Relaxed structures from a DFT study of interstitial H at the coherent twin boundary on (111) in Ge (Fd-3m)

They can include metastable forms, forms that only their symmetry keeps from distorting, and reference structures, such as a clean host or a free molecule. Many lattices were held, and may come from another functional. Learned potentials proposed many of the starting structures, and made any amorphous part.

A periodic cell with the fault and a point defect at one site (240 Ge and 1 H atoms, charge +1), relaxed in r2SCAN:
241
Lattice="12.0491 -6.9566 0 0 13.9131 0 0 0 32.8123" pbc="T T T"
Ge 10.032 -3.49 2.436
Ge 4.011 -0.057 2.406
Ge 8.031 -0.016 2.438
Ge 12.039 -0.013 2.435
Ge 1.986 3.468 2.439
Ge 6.035 3.467 2.44
Ge 10.039 3.467 2.436
Ge 8.03 6.942 2.437
Ge 12.039 6.94 2.437
Ge 4.01 6.957 2.435
Ge 2 10.416 2.435
Ge 6.022 10.415 2.435
Ge 4.01 2.278 3.17
Ge 2.008 5.793 3.247
Ge 6.013 5.793 3.248
Ge 12.035 -4.654 3.254
Ge 6.028 -1.182 3.253
Ge 10.038 -1.174 3.262
Ge 8.037 2.302 3.255
Ge 12.043 2.305 3.258
Ge 10.034 5.782 3.262
Ge 4.011 9.271 3.261
Ge 8.03 9.261 3.259
Ge 1.994 12.732 3.253
Ge 4.01 1.899 5.581
Ge 8.051 -4.635 5.714
Ge 12.032 -4.636 5.706
Ge 6.038 -1.218 5.71
Ge 10.038 -1.162 5.717
Ge 8.037 2.32 5.707
Ge 12.021 2.322 5.713
Ge 10.032 5.793 5.717
Ge 1.935 5.857 5.701
Ge 6.087 5.859 5.702
Ge 4.011 9.273 5.717
Ge 1.985 12.696 5.71
H 4.024 3.477 6.116
Ge 8.052 -2.335 6.555
Ge 12.038 -2.326 6.565
Ge 1.931 1.086 6.564
Ge 6.091 1.085 6.564
Ge 10.034 1.152 6.553
Ge 8.035 4.63 6.566
Ge 12.021 4.621 6.554
Ge 10.039 8.107 6.554
Ge 1.985 8.159 6.557
Ge 6.04 8.159 6.558
Ge 4.012 11.583 6.554
Ge 4.011 5.033 6.686
Ge 8.033 -2.317 9.033
Ge 12.045 -2.318 9.041
Ge 2 1.152 9.039
Ge 6.026 1.152 9.039
Ge 10.041 1.16 9.031
Ge 8.031 4.636 9.042
Ge 12.042 4.641 9.032
Ge 1.999 8.13 9.037
Ge 6.028 8.129 9.037
Ge 10.036 8.116 9.031
Ge 4.013 11.592 9.031
Ge 4.013 4.679 9.121
Ge 4.013 2.317 9.834
Ge 8.035 -4.632 9.861
Ge 12.041 -4.638 9.857
Ge 6.02 -1.167 9.859
Ge 10.036 -1.156 9.859
Ge 8.034 2.316 9.857
Ge 12.04 2.326 9.86
Ge 1.98 5.821 9.885
Ge 6.046 5.82 9.885
Ge 10.037 5.8 9.859
Ge 4.013 9.277 9.859
Ge 2.006 12.746 9.858
Ge 8.034 -4.634 12.316
Ge 12.048 -4.638 12.313
Ge 2.007 -1.158 12.313
Ge 6.023 -1.159 12.314
Ge 10.04 -1.157 12.314
Ge 4.015 2.328 12.301
Ge 8.031 2.318 12.313
Ge 12.046 2.323 12.315
Ge 1.999 5.808 12.335
Ge 6.031 5.807 12.335
Ge 10.04 5.799 12.314
Ge 4.015 9.278 12.314
Ge 12.048 -6.956 13.13
Ge 6.023 -3.477 13.131
Ge 10.041 -3.476 13.13
Ge 4.015 0.005 13.121
Ge 8.031 0 13.13
Ge 12.039 0.008 13.14
Ge 2.005 3.481 13.127
Ge 6.025 3.48 13.127
Ge 10.037 3.48 13.13
Ge 4.015 6.962 13.136
Ge 8.039 6.964 13.141
Ge 2.006 10.436 13.13
Ge 6.025 -3.478 15.588
Ge 10.042 -3.478 15.588
Ge 0 0 15.587
Ge 4.016 0.004 15.582
Ge 8.032 0 15.588
Ge 12.046 0.003 15.594
Ge 2.009 3.477 15.586
Ge 6.023 3.477 15.586
Ge 10.04 3.478 15.587
Ge 4.017 6.958 15.592
Ge 8.036 6.959 15.595
Ge 2.008 10.435 15.587
Ge 10.043 -5.796 16.407
Ge 4.016 -2.317 16.4
Ge 8.033 -2.32 16.404
Ge 2.007 1.159 16.403
Ge 6.024 1.158 16.403
Ge 10.037 1.16 16.407
Ge 0 4.638 16.402
Ge 4.016 4.637 16.403
Ge 8.031 4.637 16.403
Ge 2.008 8.117 16.406
Ge 6.025 8.117 16.406
Ge -0.001 11.593 16.403
Ge 10.042 -5.799 18.864
Ge 4.016 -2.319 18.858
Ge 8.033 -2.321 18.861
Ge 2.008 1.158 18.861
Ge 6.024 1.157 18.861
Ge 10.039 1.158 18.863
Ge 0.001 4.636 18.86
Ge 4.016 4.635 18.861
Ge 8.032 4.635 18.861
Ge 2.008 8.115 18.862
Ge 6.025 8.114 18.863
Ge 0 11.593 18.86
Ge 6.024 -1.162 19.675
Ge 10.04 -1.162 19.675
Ge 0 2.317 19.677
Ge 4.015 2.316 19.676
Ge 8.031 2.316 19.677
Ge 12.048 2.317 19.676
Ge 2.008 5.795 19.675
Ge 6.024 5.794 19.676
Ge 10.04 5.794 19.675
Ge 4.016 9.274 19.675
Ge 8.032 9.273 19.677
Ge 2.007 12.751 19.675
Ge 6.024 -1.163 22.13
Ge 10.04 -1.164 22.13
Ge 0.001 2.315 22.131
Ge 4.016 2.315 22.131
Ge 8.031 2.315 22.132
Ge 2.008 5.793 22.13
Ge 6.024 5.792 22.131
Ge 10.04 5.793 22.13
Ge -0.001 9.272 22.131
Ge 4.015 9.272 22.13
Ge 8.033 9.271 22.131
Ge 2.008 12.75 22.13
Ge 10.04 -3.483 22.949
Ge 4.015 -0.005 22.949
Ge 8.031 -0.005 22.949
Ge 12.047 -0.005 22.948
Ge 2.007 3.474 22.95
Ge 10.039 3.474 22.95
Ge 4.015 6.952 22.947
Ge 8.031 6.951 22.95
Ge 12.047 6.952 22.948
Ge 2.006 10.431 22.949
Ge 6.023 10.43 22.949
Ge 6.022 3.473 22.95
Ge 10.038 -3.485 25.427
Ge 4.013 -0.007 25.427
Ge 8.03 -0.007 25.427
Ge 12.046 -0.007 25.426
Ge 2.005 3.471 25.427
Ge 6.021 3.471 25.428
Ge 10.038 3.471 25.427
Ge 4.013 6.948 25.425
Ge 8.029 6.949 25.428
Ge 12.045 6.949 25.426
Ge 2.005 10.428 25.427
Ge 6.022 10.428 25.426
Ge 12.046 -4.645 26.245
Ge 6.022 -1.166 26.246
Ge 10.039 -1.166 26.246
Ge 4.013 2.312 26.247
Ge 8.031 2.312 26.246
Ge 12.047 2.312 26.246
Ge 2.006 5.79 26.245
Ge 6.022 5.79 26.246
Ge 10.038 5.79 26.246
Ge 4.014 9.267 26.242
Ge 8.031 9.269 26.246
Ge 2.005 12.747 26.245
Ge 12.043 -4.648 28.7
Ge 6.02 -1.169 28.7
Ge 10.036 -1.169 28.701
Ge 4.011 2.308 28.702
Ge 8.028 2.309 28.701
Ge 12.044 2.309 28.7
Ge 2.003 5.786 28.7
Ge 6.02 5.787 28.701
Ge 10.035 5.787 28.701
Ge 4.012 9.261 28.696
Ge 8.028 9.266 28.7
Ge 2.003 12.744 28.7
Ge 8.029 -2.328 29.516
Ge 12.045 -2.329 29.515
Ge 6.021 1.15 29.517
Ge 10.037 1.15 29.516
Ge 2.002 1.15 29.516
Ge 4.012 4.627 29.517
Ge 8.028 4.627 29.516
Ge 12.044 4.628 29.515
Ge 2.004 8.105 29.514
Ge 6.021 8.106 29.515
Ge 10.036 8.106 29.517
Ge 4.012 11.58 29.507
Ge 8.027 -2.331 31.973
Ge 12.041 -2.331 31.973
Ge 2 1.147 31.974
Ge 6.021 1.146 31.975
Ge 10.035 1.148 31.974
Ge 4.011 4.627 31.975
Ge 8.028 4.625 31.974
Ge 12.043 4.626 31.973
Ge 2.001 8.103 31.972
Ge 6.02 8.103 31.972
Ge 10.034 8.105 31.974
Ge 4.01 11.568 31.962
Ge 10.035 -3.489 32.791
Ge 4.011 -0.027 32.765
Ge 8.029 -0.013 32.792
Ge 12.043 -0.012 32.79
Ge 2.002 3.468 32.79
Ge 6.019 3.468 32.791
Ge 10.036 3.467 32.791
Ge 4.011 6.947 32.788
Ge 8.028 6.944 32.791
Ge 12.042 6.944 32.792
Ge 2.001 10.42 32.789
Ge 6.02 10.42 32.789

A periodic cell with the fault and a point defect at one site (240 Ge and 1 H atoms, charge +1), relaxed in r2SCAN:
241
Lattice="12.0491 -6.9566 0 0 13.9131 0 0 0 32.8123" pbc="T T T"
Ge 6.025 -3.478 2.437
Ge 10.022 -3.464 2.415
Ge 4.024 -0.002 2.426
Ge 8.035 0.004 2.437
Ge 2.009 3.489 2.425
Ge 6.046 3.492 2.416
Ge 10.043 3.478 2.437
Ge -0.001 6.959 2.437
Ge 4.019 6.959 2.437
Ge 8.032 6.96 2.437
Ge 12.043 6.954 2.426
Ge 2.009 10.415 2.417
Ge 12.032 -4.625 3.203
Ge 4.036 2.332 3.206
Ge 2.01 12.737 3.209
Ge 8.033 -4.636 3.258
Ge 6.03 -1.159 3.253
Ge 10.042 -1.155 3.258
Ge 8.036 2.321 3.258
Ge 2.01 5.803 3.253
Ge 6.027 5.802 3.258
Ge 10.039 5.797 3.253
Ge 0 9.277 3.258
Ge 4.02 9.277 3.258
Ge 8.029 -4.634 5.716
Ge 11.98 -4.596 5.657
Ge 6.032 -1.162 5.708
Ge 10.038 -1.156 5.716
Ge 8.037 2.322 5.716
Ge 4.086 2.36 5.66
Ge 2.009 5.806 5.708
Ge 6.029 5.8 5.716
Ge 10.035 5.795 5.708
Ge 0 9.272 5.716
Ge 4.017 9.272 5.715
Ge 2.009 12.675 5.664
Ge 2.009 1.162 6.117
Ge 4.035 -2.322 6.544
Ge 8.037 -2.319 6.546
Ge 6.038 1.15 6.545
Ge 10.042 1.161 6.544
Ge 8.032 4.638 6.545
Ge 12.034 4.634 6.544
Ge 0.006 4.655 6.544
Ge 4.014 4.655 6.545
Ge 2.01 8.121 6.545
Ge 6.026 8.117 6.545
Ge 10.031 8.107 6.544
H 1.992 1.203 7.784
Ge 4.035 -2.323 9.024
Ge 8.037 -2.319 9.023
Ge 6.038 1.149 9.025
Ge 10.043 1.16 9.024
Ge 8.032 4.638 9.023
Ge 12.034 4.634 9.024
Ge 0.006 4.654 9.025
Ge 4.014 4.655 9.025
Ge 2.01 8.12 9.023
Ge 6.026 8.117 9.024
Ge 10.032 8.106 9.025
Ge 2.01 1.161 9.452
Ge 8.03 -4.635 9.853
Ge 11.981 -4.597 9.912
Ge 6.032 -1.163 9.861
Ge 10.038 -1.157 9.853
Ge 8.038 2.322 9.853
Ge 4.087 2.36 9.909
Ge 2.009 5.806 9.861
Ge 6.029 5.8 9.853
Ge 10.035 5.794 9.861
Ge 0 9.272 9.853
Ge 4.017 9.271 9.853
Ge 2.009 12.674 9.904
Ge 8.033 -4.637 12.311
Ge 6.03 -1.16 12.317
Ge 10.042 -1.156 12.311
Ge 8.036 2.32 12.311
Ge 2.01 5.803 12.316
Ge 6.027 5.801 12.311
Ge 10.039 5.797 12.316
Ge 0 9.276 12.311
Ge 4.019 9.276 12.311
Ge 12.032 -4.626 12.365
Ge 4.036 2.331 12.364
Ge 2.009 12.736 12.36
Ge 6.025 -3.479 13.131
Ge 4.024 -0.003 13.143
Ge 8.035 0.003 13.131
Ge 2.009 3.488 13.143
Ge 10.043 3.478 13.131
Ge -0.001 6.959 13.131
Ge 4.019 6.958 13.131
Ge 8.032 6.959 13.131
Ge 12.042 6.954 13.143
Ge 10.021 -3.465 13.154
Ge 6.045 3.491 13.153
Ge 2.009 10.414 13.152
Ge 6.026 -3.478 15.59
Ge 10.035 -3.472 15.607
Ge 0 0 15.599
Ge 4.019 0 15.599
Ge 8.035 0.002 15.59
Ge 2.01 3.482 15.6
Ge 6.033 3.484 15.606
Ge 10.043 3.479 15.59
Ge 0 6.958 15.59
Ge 4.019 6.958 15.59
Ge 8.034 6.959 15.59
Ge 2.01 10.429 15.605
Ge 10.039 -5.795 16.41
Ge 4.018 -2.321 16.41
Ge 8.027 -2.314 16.414
Ge 2.009 1.16 16.409
Ge 6.028 1.161 16.41
Ge 10.042 1.161 16.407
Ge -0.001 4.641 16.41
Ge 4.019 4.641 16.41
Ge 8.04 4.643 16.414
Ge 2.009 8.11 16.413
Ge 6.025 8.117 16.407
Ge 0 11.592 16.411
Ge 10.041 -5.796 18.867
Ge 4.018 -2.318 18.867
Ge 8.031 -2.316 18.869
Ge 2.01 1.161 18.866
Ge 6.027 1.161 18.867
Ge 10.042 1.161 18.864
Ge 0.001 4.64 18.867
Ge 4.018 4.64 18.867
Ge 8.037 4.641 18.869
Ge 2.009 8.115 18.869
Ge 6.026 8.118 18.864
Ge 0.001 11.595 18.867
Ge 8.032 -4.636 19.68
Ge 2.009 -1.159 19.679
Ge 6.023 -1.157 19.683
Ge 10.04 -1.158 19.68
Ge 0 2.32 19.679
Ge 4.018 2.32 19.679
Ge 8.034 2.32 19.68
Ge 2.009 5.797 19.683
Ge 6.026 5.799 19.68
Ge 10.043 5.799 19.683
Ge 0.001 9.276 19.68
Ge 4.017 9.276 19.68
Ge 8.034 -4.636 22.134
Ge 2.01 -1.157 22.133
Ge 6.025 -1.157 22.136
Ge 10.042 -1.157 22.134
Ge 0.002 2.321 22.133
Ge 4.018 2.321 22.133
Ge 8.035 2.321 22.134
Ge 2.01 5.798 22.136
Ge 6.027 5.8 22.134
Ge 10.044 5.8 22.136
Ge 0.002 9.277 22.134
Ge 4.018 9.277 22.133
Ge 6.025 -3.477 22.951
Ge 10.042 -3.477 22.952
Ge 0.002 0.002 22.952
Ge 4.016 0.002 22.952
Ge 8.034 0.002 22.952
Ge 2.009 3.479 22.952
Ge 6.026 3.48 22.951
Ge 10.042 3.48 22.952
Ge 0.001 6.958 22.951
Ge 4.018 6.958 22.952
Ge 8.034 6.958 22.952
Ge 2.009 10.436 22.952
Ge 6.025 -3.477 25.428
Ge 10.041 -3.477 25.429
Ge 0.002 0.002 25.428
Ge 4.016 0.002 25.428
Ge 8.033 0.001 25.428
Ge 2.009 3.479 25.428
Ge 6.025 3.48 25.428
Ge 10.042 3.48 25.429
Ge 0.001 6.958 25.428
Ge 4.018 6.958 25.428
Ge 8.034 6.958 25.428
Ge 2.009 10.436 25.429
Ge 8.034 -4.636 26.247
Ge 2.01 -1.158 26.247
Ge 6.025 -1.157 26.245
Ge 10.042 -1.157 26.247
Ge 0.002 2.321 26.247
Ge 4.018 2.321 26.247
Ge 8.035 2.321 26.247
Ge 2.01 5.798 26.245
Ge 6.027 5.799 26.246
Ge 10.043 5.799 26.245
Ge 0.002 9.277 26.247
Ge 4.018 9.277 26.247
Ge 8.032 -4.635 28.701
Ge 2.009 -1.158 28.702
Ge 6.024 -1.156 28.698
Ge 10.041 -1.157 28.701
Ge 0 2.321 28.701
Ge 4.018 2.321 28.701
Ge 8.035 2.322 28.7
Ge 2.009 5.797 28.698
Ge 6.026 5.8 28.7
Ge 10.043 5.8 28.698
Ge 0.001 9.276 28.7
Ge 4.017 9.276 28.701
Ge 10.041 -5.794 29.514
Ge 4.018 -2.317 29.514
Ge 8.031 -2.315 29.511
Ge 2.01 1.162 29.514
Ge 6.027 1.162 29.514
Ge 10.043 1.162 29.516
Ge 0.001 4.641 29.514
Ge 4.018 4.641 29.513
Ge 8.037 4.642 29.512
Ge 2.01 8.115 29.512
Ge 6.026 8.118 29.516
Ge 0.001 11.596 29.514
Ge 10.039 -5.795 31.971
Ge 4.018 -2.319 31.971
Ge 8.027 -2.313 31.967
Ge 2.01 1.162 31.971
Ge 6.029 1.162 31.971
Ge 10.042 1.162 31.973
Ge -0.001 4.642 31.97
Ge 4.019 4.642 31.97
Ge 8.04 4.643 31.967
Ge 2.009 8.111 31.968
Ge 6.025 8.118 31.974
Ge 0 11.593 31.971
Ge 6.026 -3.477 32.791
Ge 10.036 -3.472 32.774
Ge 0 0.001 32.782
Ge 4.02 0.002 32.782
Ge 8.035 0.003 32.791
Ge 2.01 3.483 32.781
Ge 6.033 3.485 32.775
Ge 10.043 3.48 32.791
Ge 0.001 6.96 32.791
Ge 4.019 6.959 32.791
Ge 8.034 6.96 32.791
Ge 2.01 10.43 32.776

A periodic cell with the fault and a point defect at one site (240 Ge and 1 H atoms, charge +1), relaxed in r2SCAN:
241
Lattice="12.0491 -6.9566 0 0 13.9131 0 0 0 32.8123" pbc="T T T"
Ge 4.031 -0.006 0.005
Ge 8.028 0.001 -0.002
Ge 12.045 0.007 -0.001
Ge 1.989 3.53 0.018
Ge 6.015 3.478 -0.002
Ge 9.987 3.466 0.019
Ge 4.012 6.958 -0.001
Ge 8.015 6.957 -0.003
Ge 2.02 10.425 0.006
Ge 6.017 10.437 -0.003
Ge 11.92 -6.881 0.099
Ge 10.035 -3.485 2.454
Ge 4.033 0.004 2.462
Ge 8.039 -0.004 2.456
Ge 2.012 3.482 2.472
Ge 6.028 3.477 2.455
Ge 10.039 3.471 2.472
Ge 0.002 6.952 2.456
Ge 4.022 6.951 2.456
Ge 8.035 6.963 2.455
Ge 2.012 10.416 2.463
Ge 6.023 10.434 2.454
Ge 0.037 -0.023 2.554
Ge 8.03 -4.636 3.279
Ge 2.057 -1.188 3.295
Ge 6.036 -1.163 3.279
Ge 10.046 -1.164 3.275
Ge 0 2.33 3.285
Ge 4.023 2.321 3.281
Ge 8.03 2.312 3.282
Ge 2.012 5.802 3.282
Ge 6.031 5.793 3.275
Ge 10.031 5.79 3.285
Ge 0.001 9.268 3.281
Ge 4.024 9.267 3.279
Ge 6.027 -1.162 5.734
Ge 10.042 -1.165 5.731
Ge 0 2.315 5.741
Ge 4.019 2.317 5.735
Ge 8.032 2.314 5.736
Ge 2.01 5.796 5.736
Ge 6.027 5.795 5.731
Ge 10.042 5.795 5.741
Ge 0.001 9.27 5.736
Ge 4.018 9.271 5.735
Ge 8.032 9.274 5.734
Ge 2.015 12.747 5.75
Ge 8.035 -2.321 6.555
Ge 2.013 1.158 6.556
Ge 6.026 1.156 6.556
Ge 10.042 1.155 6.554
Ge 0.002 4.637 6.555
Ge 4.02 4.637 6.554
Ge 8.033 4.633 6.555
Ge 2.01 8.114 6.557
Ge 6.026 8.113 6.555
Ge 10.04 8.115 6.557
Ge 0.002 11.589 6.556
Ge 4.025 11.588 6.561
Ge 8.034 -2.321 9.033
Ge 2.009 1.157 9.034
Ge 6.025 1.157 9.034
Ge 10.041 1.156 9.032
Ge 0.001 4.636 9.034
Ge 4.018 4.636 9.032
Ge 8.033 4.635 9.033
Ge 2.009 8.114 9.034
Ge 6.025 8.113 9.033
Ge 10.041 8.114 9.035
Ge 0.001 11.592 9.034
Ge 4.019 11.591 9.037
Ge 6.026 -1.162 9.854
Ge 10.041 -1.162 9.853
Ge 0 2.316 9.853
Ge 4.016 2.317 9.853
Ge 8.033 2.316 9.852
Ge 2.008 5.794 9.852
Ge 6.024 5.794 9.853
Ge 10.04 5.794 9.853
Ge -0.001 9.272 9.853
Ge 4.017 9.271 9.855
Ge 8.032 9.273 9.854
Ge 2.009 12.75 9.853
Ge 6.025 -1.161 12.309
Ge 10.041 -1.162 12.308
Ge 0 2.317 12.308
Ge 4.016 2.317 12.308
Ge 8.033 2.317 12.308
Ge 2.008 5.795 12.308
Ge 6.025 5.795 12.308
Ge 10.041 5.795 12.308
Ge -0.001 9.274 12.308
Ge 4.016 9.273 12.309
Ge 8.033 9.273 12.309
Ge 2.008 12.752 12.308
Ge 10.04 -3.481 13.124
Ge 4.015 -0.002 13.123
Ge 8.032 -0.002 13.124
Ge 2.007 3.476 13.123
Ge 6.024 3.476 13.123
Ge 10.04 3.476 13.124
Ge -0.001 6.954 13.123
Ge 4.015 6.954 13.124
Ge 8.032 6.954 13.124
Ge 2.007 10.432 13.123
Ge 6.024 10.432 13.124
Ge -0.001 13.911 13.123
Ge 10.039 -3.479 15.581
Ge 4.014 -0.001 15.581
Ge 8.031 -0.001 15.581
Ge 12.047 -0.001 15.581
Ge 2.006 3.477 15.581
Ge 6.023 3.477 15.58
Ge 10.039 3.477 15.581
Ge 4.014 6.955 15.581
Ge 8.031 6.955 15.581
Ge 12.047 6.955 15.581
Ge 2.006 10.434 15.581
Ge 6.023 10.433 15.581
Ge 8.03 -2.32 16.397
Ge 12.046 -2.32 16.397
Ge 2.005 1.158 16.397
Ge 6.022 1.158 16.396
Ge 10.038 1.158 16.397
Ge 4.013 4.636 16.397
Ge 8.029 4.636 16.397
Ge 12.046 4.636 16.397
Ge 2.005 8.114 16.396
Ge 6.022 8.114 16.397
Ge 10.038 8.115 16.397
Ge 4.013 11.593 16.396
Ge 8.029 -2.319 18.855
Ge 12.045 -2.319 18.854
Ge 2.004 1.159 18.854
Ge 6.02 1.159 18.854
Ge 10.037 1.159 18.854
Ge 4.012 4.637 18.854
Ge 8.029 4.637 18.855
Ge 12.045 4.637 18.854
Ge 2.004 8.116 18.854
Ge 6.02 8.115 18.855
Ge 10.037 8.116 18.854
Ge 4.012 11.594 18.854
Ge 12.044 -4.638 19.669
Ge 6.019 -1.16 19.669
Ge 10.036 -1.16 19.669
Ge 4.012 2.318 19.669
Ge 8.027 2.318 19.669
Ge 12.045 2.318 19.669
Ge 2.003 5.797 19.669
Ge 6.019 5.796 19.669
Ge 10.036 5.796 19.669
Ge 4.011 9.275 19.669
Ge 8.028 9.274 19.669
Ge 2.003 12.753 19.669
Ge 12.045 -4.636 22.125
Ge 6.02 -1.158 22.124
Ge 10.036 -1.158 22.124
Ge 4.012 2.319 22.124
Ge 8.028 2.319 22.124
Ge 12.045 2.32 22.124
Ge 2.004 5.799 22.124
Ge 6.02 5.797 22.125
Ge 10.036 5.797 22.125
Ge 4.011 9.276 22.124
Ge 8.028 9.276 22.124
Ge 2.004 12.754 22.124
Ge 10.035 -3.477 22.943
Ge 4.01 0 22.945
Ge 8.027 0 22.944
Ge 12.044 0.001 22.944
Ge 2.004 3.48 22.942
Ge 6.019 3.478 22.944
Ge 10.035 3.477 22.942
Ge 4.011 6.957 22.944
Ge 8.027 6.957 22.943
Ge 12.044 6.957 22.943
Ge 2.003 10.436 22.944
Ge 6.018 10.435 22.942
Ge 10.034 -3.475 25.421
Ge 4.011 0 25.423
Ge 8.026 0.001 25.422
Ge 12.043 0 25.423
Ge 2.005 3.482 25.419
Ge 6.019 3.479 25.423
Ge 10.034 3.476 25.419
Ge 4.01 6.959 25.422
Ge 8.024 6.957 25.421
Ge 12.043 6.958 25.421
Ge 2.002 10.435 25.423
Ge 6.016 10.437 25.42
Ge 8.025 -4.635 26.236
Ge 12.046 -4.633 26.233
Ge 6.019 -1.158 26.243
Ge 10.035 -1.156 26.243
Ge 4.011 2.32 26.241
Ge 8.027 2.32 26.243
Ge 12.044 2.321 26.241
Ge 2.003 5.8 26.243
Ge 6.018 5.798 26.243
Ge 10.034 5.796 26.234
Ge 4.011 9.277 26.244
Ge 2.002 12.755 26.242
Ge 12.045 -4.623 28.687
Ge 6.019 -1.157 28.698
Ge 10.032 -1.157 28.698
Ge 4.017 2.326 28.697
Ge 8.024 2.318 28.698
Ge 12.042 2.312 28.697
Ge 2.002 5.801 28.698
Ge 6.016 5.8 28.698
Ge 10.024 5.79 28.687
Ge 4.01 9.276 28.699
Ge 8.014 9.284 28.689
Ge 2.007 12.752 28.699
Ge 4.014 -2.319 29.519
Ge 8.027 -2.315 29.519
Ge 12.043 -2.31 29.516
Ge 2.001 1.166 29.498
Ge 6.019 1.159 29.521
Ge 10.032 1.162 29.518
Ge 4.009 4.642 29.518
Ge 8.021 4.636 29.517
Ge 12.039 4.639 29.499
Ge 2.004 8.119 29.52
Ge 6.017 8.117 29.519
Ge 10.035 8.118 29.465
Ge 9.97 -5.757 31.91
Ge 8.019 -2.316 31.976
Ge 12.03 -2.305 31.973
Ge 2.071 1.22 31.961
Ge 6.026 1.165 31.978
Ge 10.038 1.153 31.975
Ge 12.026 4.55 31.961
Ge 4.016 4.64 31.975
Ge 8.01 4.645 31.973
Ge 2.003 8.11 31.978
Ge 6.013 8.121 31.976
Ge 4.012 11.595 31.976
H 1.022 13.32 31.957
Ge 10.03 -3.463 32.808
